Relaxed structures: Immm V3B4(001) on Cmcm VB(010)

1 cell of V3B4(001) on 1 of VB(010), with [100] along [001]; the film is strained by +0.3% and −0.4% in the plane and +0.1% along its normal. The learned potential PET-MAD placed the film on the substrate, for up to three pairs of terminations. DFT then relaxed up to 6 Å on each side of the interface, with the rest of the substrate held and the rest of the film rigid, and the same atoms of each slab alone.

The interface (14 B and 12 V atoms), relaxed in r2SCAN+rVV10:
26
Lattice="2.9552 0 0 0 3.0308 0 0 0 38.4" pbc="T T F"
V 2.216 0 7.598
B 0.739 1.512 8.165
B 2.216 1.516 9.171
V 0.739 0 9.853
V 2.216 1.516 11.491
B 0.739 0 12.157
B 2.216 0 13.163
V 0.739 1.516 13.841
V 2.216 0.001 15.477
B 0.739 1.517 16.144
B 2.217 1.517 17.152
V 0.739 0.002 17.823
V 2.217 1.518 19.466
B 0.739 0.003 20.132
B 2.217 0.003 21.061
V 0.739 1.518 21.923
B 2.217 0.003 22.789
B 0.739 0.003 23.717
V 2.217 1.519 24.387
V 0.739 0.003 26.028
B 2.217 1.519 26.699
B 0.738 1.517 27.631
V 2.216 0.003 28.462
B 0.739 1.517 29.361
B 2.219 1.513 30.331
V 0.74 0.001 30.846

The strained slab of Immm V3B4(001) alone (8 B and 6 V atoms), relaxed in r2SCAN+rVV10:
14
Lattice="2.9552 0 0 0 3.0308 0 0 0 25.6" pbc="T T F"
V 2.218 1.52 7.115
B 0.74 0.005 7.704
B 2.218 0.005 8.625
V 0.74 1.52 9.523
B 2.218 0.005 10.374
B 0.74 0.005 11.306
V 2.218 1.52 11.976
V 0.74 0.005 13.618
B 2.218 1.52 14.288
B 0.74 1.519 15.221
V 2.218 0.004 16.051
B 0.741 1.519 16.951
B 2.22 1.514 17.92
V 0.741 0.003 18.436
